Relaxed surfaces of AgPN2 (I-42d)

Miller indices refer to the conventional cell with roughly a = 4.9 Å, c = 7.5 Å. A slab's termination, or an adsorbate's site, needn't be the most stable one. Unless it was free, the lattice is the bulk crystal's, which may come from another functional.

A (101) slab (6 Ag, 12 N and 6 P atoms), relaxed in r2SCAN with the first 8 atoms held:
24
Lattice="4.8678 0 0 -2.4339 4.4487 0 0 0 25.6053" pbc="T T F"
Ag 2.434 1.786 11.275
N 0.592 0.34 11.784
Ag 0 3.344 12.293
P 0 0.454 13.312
N 3.651 1.557 13.326
N 1.842 3.458 13.821
N 1.217 0.91 14.316
P 2.434 2.012 14.331
Ag 4.475 0.062 7.316
N 0.532 2.994 7.69
Ag 2.074 1.421 7.824
P -0.004 3.086 9.21
N -1.238 4.197 9.269
N -0.634 1.644 9.747
P -0.033 0.207 10.243
N 1.176 3.556 10.322
Ag 0.01 3.528 15.251
N 3.071 2.118 15.835
Ag 0.209 0.713 16.421
P 2.732 2.204 17.444
N 1.746 3.46 17.785
P 0.195 3.742 17.78
N 2.14 0.789 17.989
N -0.736 2.537 18.178

A (100) slab (10 Ag, 20 N and 10 P atoms), relaxed in r2SCAN:
40
Lattice="4.8678 0 0 0 7.4477 0 0 0 26.5694" pbc="T T F"
Ag 0.014 6.02 7.076
N 2.739 6.182 7.321
N 1.031 0.738 7.869
Ag 1.918 4.273 8.144
P 2.316 7.266 8.388
P 0.039 1.491 8.812
N 3.391 1.084 8.862
N 0.53 2.867 9.494
N 1.779 6.601 9.805
N 3.623 4.667 10.264
P 4.821 3.763 10.828
Ag 2.409 1.875 10.86
P 2.431 5.568 10.872
Ag 4.837 7.361 10.854
N 1.22 4.601 11.447
N 4.293 2.753 12.024
N 3.057 6.495 12.102
N 1.225 0.939 12.695
P 2.434 -0.001 13.285
P 0 1.86 13.285
Ag 2.434 3.693 13.285
Ag 0 5.546 13.285
N 3.643 0.939 13.875
N 0.575 2.753 14.545
N 1.811 6.495 14.467
N 3.647 4.601 15.123
Ag 2.459 1.875 15.709
P 0.046 3.763 15.742
P 2.437 5.568 15.698
Ag 0.031 7.361 15.715
N 1.244 4.667 16.305
N 3.088 6.601 16.764
N 4.338 2.867 17.075
N 1.477 1.084 17.707
P 4.829 1.491 17.757
P 2.551 7.266 18.182
Ag 2.95 4.273 18.426
N 3.837 0.738 18.701
N 2.129 6.182 19.249
Ag 4.853 6.02 19.493

A (213) slab (28 Ag, 56 N and 28 P atoms), relaxed in r2SCAN with the first 44 atoms held:
112
Lattice="10.1419 0 0 2.3364 10.631 0 0 0 25.8346" pbc="T T F"
P 5.071 3.343 10.667
P 10.142 3.343 10.667
N 4.087 4.658 10.672
N 9.158 4.658 10.672
P 2.535 5.015 11.076
P 7.606 5.015 11.076
N 4.687 9.015 11.07
N 9.758 9.015 11.07
Ag 5.071 6.687 11.485
Ag 10.142 6.687 11.485
Ag 2.535 8.358 11.894
Ag 7.606 8.358 11.894
N 4.887 2.54 12.088
N 9.958 2.54 12.088
N 6.623 10.533 12.11
N 11.694 10.533 12.11
N 1.751 0.714 12.309
N 6.822 0.714 12.309
P 5.071 10.03 12.304
P 10.142 10.03 12.304
P 5.27 1.071 12.713
P 10.341 1.071 12.713
N 2.351 5.071 12.707
N 7.422 5.071 12.707
Ag 2.735 2.742 13.122
Ag 7.806 2.742 13.122
Ag 5.27 4.414 13.531
Ag 10.341 4.414 13.531
N 4.286 6.588 13.747
N 9.357 6.588 13.747
N 4.887 9.227 13.724
N 9.958 9.227 13.724
P 2.735 6.086 13.94
P 7.806 6.086 13.94
N 1.751 7.401 13.946
N 6.822 7.401 13.946
N 5.086 1.127 14.344
N 10.157 1.127 14.344
P 5.27 7.757 14.349
P 10.341 7.757 14.349
Ag 2.735 9.429 14.759
Ag 7.806 9.429 14.759
Ag 2.934 0.47 15.168
Ag 8.005 0.47 15.168
N 3.917 1.124 7.34
N 8.987 1.124 7.34
N 1.382 2.034 7.45
N 6.453 2.034 7.45
Ag 2.136 4.159 7.721
Ag 7.207 4.159 7.721
N 1.92 6.206 7.825
N 6.991 6.206 7.825
P 2.449 0.912 7.862
P 7.52 0.912 7.862
P 4.847 2.385 7.878
P 9.918 2.385 7.878
Ag 4.766 5.647 8.083
Ag 9.837 5.647 8.083
N 4.358 10.277 8.692
N 9.429 10.277 8.692
N 3.877 7.667 8.875
N 8.948 7.667 8.875
P 2.3 7.207 9.03
P 7.371 7.207 9.03
N 6.407 8.54 9.027
N 11.478 8.54 9.027
P 4.868 8.823 9.414
P 9.939 8.823 9.414
N 4.706 2.239 9.526
N 9.776 2.239 9.526
Ag 7.347 10.499 9.784
Ag 12.418 10.499 9.784
Ag 2.565 1.742 10.326
Ag 7.636 1.742 10.326
N 1.549 3.834 10.466
N 6.62 3.834 10.466
N 2.136 6.496 10.527
N 7.207 6.496 10.527
N 1.977 2.6 15.42
N 7.048 2.6 15.42
N 2.528 5.274 15.365
N 7.599 5.274 15.365
P 5.472 2.167 15.564
P 10.543 2.167 15.564
N 4.518 3.466 15.587
N 9.588 3.466 15.587
N 5.002 7.933 15.913
N 10.073 7.933 15.913
P 2.967 3.83 16.011
P 8.038 3.83 16.011
N 5.198 1.241 16.95
N 10.269 1.241 16.95
Ag 6.429 6.245 16.994
Ag 11.5 6.245 16.994
P 2.85 10.322 17.142
P 7.921 10.322 17.142
P 5.291 8.624 17.345
P 10.362 8.624 17.345
N 6.868 9.213 17.377
N 11.939 9.213 17.377
N 4.395 10.071 17.489
N 9.466 10.071 17.489
N 2.867 3.923 17.657
N 7.938 3.923 17.657
Ag 2.946 1.644 17.959
Ag 8.017 1.644 17.959
Ag 5.71 3.772 18.08
Ag 10.781 3.772 18.08
Ag 3.866 5.83 18.212
Ag 8.937 5.83 18.212
N 5.143 7.5 18.456
N 10.214 7.5 18.456

A (112) slab (10 Ag, 20 N and 10 P atoms), relaxed in r2SCAN with the first 16 atoms held:
40
Lattice="5.071 0 0 0 6.8841 0 0 0 27.0382" pbc="T T F"
N 0.214 3 12.255
N 2.749 5.605 12.255
N 4.684 0.442 12.905
N 2.149 1.279 12.905
P 3.133 0 13.212
P 0.597 1.721 13.212
Ag 3.133 3.442 13.212
Ag 0.597 5.163 13.212
N 0.413 2.163 14.783
N 2.948 6.442 14.783
N 2.348 3.884 15.432
N 4.884 4.721 15.432
Ag 0.796 0 15.74
Ag 3.332 1.721 15.74
P 0.796 3.442 15.74
P 3.332 5.163 15.74
Ag 0.171 5.199 7.218
N 2.469 5.501 7.198
Ag 2.364 3.438 7.647
N 4.291 0.418 7.833
N 1.794 1.258 7.951
P 2.744 6.726 8.148
P 0.311 1.294 8.524
N 4.983 2.299 9.671
N 2.582 6.479 9.794
N 1.957 3.885 10.38
N 4.497 4.756 10.386
Ag 2.906 1.758 10.672
P 0.415 3.514 10.696
P 2.946 5.152 10.685
Ag 0.458 6.81 10.709
N 3.107 5.654 17.22
N 0.562 2.899 17.305
P 1.063 1.448 17.799
N 2.604 1.254 18.101
N 0.033 0.339 18.198
P 3.492 6.708 18.383
Ag 4.33 4.097 18.801
N 3.411 6.001 19.801
Ag 1.204 5.773 19.951

A (301) slab (28 Ag, 56 N and 28 P atoms), relaxed in r2SCAN with the first 38 atoms held:
112
Lattice="9.7355 0 0 -2.4339 11.4336 0 0 0 25.4978" pbc="T T F"
P 2.434 6.759 10.965
P 7.302 6.759 10.965
N 0.592 1.952 11.164
N 5.459 1.952 11.164
P 0 8.578 11.362
P 4.868 8.578 11.362
N -1.217 7.543 11.741
N 3.651 7.543 11.741
Ag 2.434 10.397 11.758
Ag 7.302 10.397 11.758
N 1.842 5.59 11.956
N 6.71 5.59 11.956
Ag 2.434 0.783 12.154
Ag 7.302 0.783 12.154
N 3.651 3.638 12.171
N 8.519 3.638 12.171
P 0 2.602 12.551
P 4.868 2.602 12.551
N 0.592 9.229 12.749
N 5.459 9.229 12.749
P 2.434 4.422 12.947
P 7.302 4.422 12.947
N 1.217 3.386 13.327
N 6.085 3.386 13.327
Ag 0 6.241 13.343
Ag 4.868 6.241 13.343
N 4.276 1.434 13.542
N 9.144 1.434 13.542
Ag 2.434 8.06 13.74
Ag 7.302 8.06 13.74
N -1.217 10.915 13.756
N 3.651 10.915 13.756
P 0 9.879 14.136
P 4.868 9.879 14.136
N 3.025 5.072 14.334
N 7.893 5.072 14.334
P 0 0.265 14.532
P 4.868 0.265 14.532
N 7.18 6.92 7.269
N -0.861 4.873 7.525
N 3.913 4.988 7.488
Ag -1.124 8.543 7.55
Ag 2.487 1.854 7.648
Ag 7.312 1.912 7.613
Ag 5.849 8.429 7.634
Ag 2.734 10.2 7.708
N 4.954 10.206 7.902
N 0.565 9.971 8.03
P 7.554 5.654 8.124
Ag 1.429 7.822 8.096
N 6.461 4.313 8.191
P 2.55 5.619 8.166
P 0.058 3.911 8.318
P 4.897 4.067 8.299
N 1.621 4.152 8.337
N -0.452 2.448 8.717
N 4.424 2.569 8.708
N 1.286 0.467 8.951
N 6.118 0.587 9.009
P 0.037 10.788 9.34
P 4.843 10.861 9.375
P 0.084 1.209 9.744
N 3.094 6.018 9.677
N 7.959 5.999 9.683
P 4.876 1.316 9.766
N 8.563 0.221 10.062
N 3.658 0.305 10.09
Ag 7.278 3.191 10.211
Ag 2.427 3.137 10.28
N -0.6 9.772 10.44
N 4.257 9.803 10.468
Ag 0.015 5.087 10.598
Ag 4.887 5.135 10.573
N 1.207 7.757 10.58
N 6.075 7.762 10.607
Ag 2.454 1.904 14.934
Ag 7.312 1.921 14.892
N 1.206 10.698 14.889
N 6.076 10.699 14.918
N -0.59 8.647 15.032
N 4.248 8.699 15.064
Ag 0.044 3.926 15.236
Ag 4.797 3.802 15.275
N 6.084 6.764 15.368
N 1.264 6.756 15.467
P 7.292 5.751 15.698
N 0.662 1.008 15.82
N 5.52 1.022 15.818
P 2.533 5.774 15.781
P -0.018 7.586 16.127
P 4.899 7.679 16.152
N -1.204 6.449 16.481
N 3.735 6.546 16.548
N 6.777 4.526 16.737
N 2.055 4.507 16.829
N 8.913 2.894 17.132
P 2.478 2.986 17.209
P 7.342 3.089 17.161
P 0.115 1.429 17.324
N 4.034 2.697 17.332
P 5.119 1.354 17.382
Ag 6.299 10.646 17.401
N 5.434 8.491 17.461
N 0.098 8.216 17.612
Ag 7.602 8.255 17.783
Ag 4.84 5.107 17.871
Ag 0.108 5.21 17.893
Ag 3.75 9.909 17.949
Ag 0.99 9.999 17.875
N 1.467 2.078 18.002
N 6.453 2.118 17.977
N 4.743 0.085 18.231
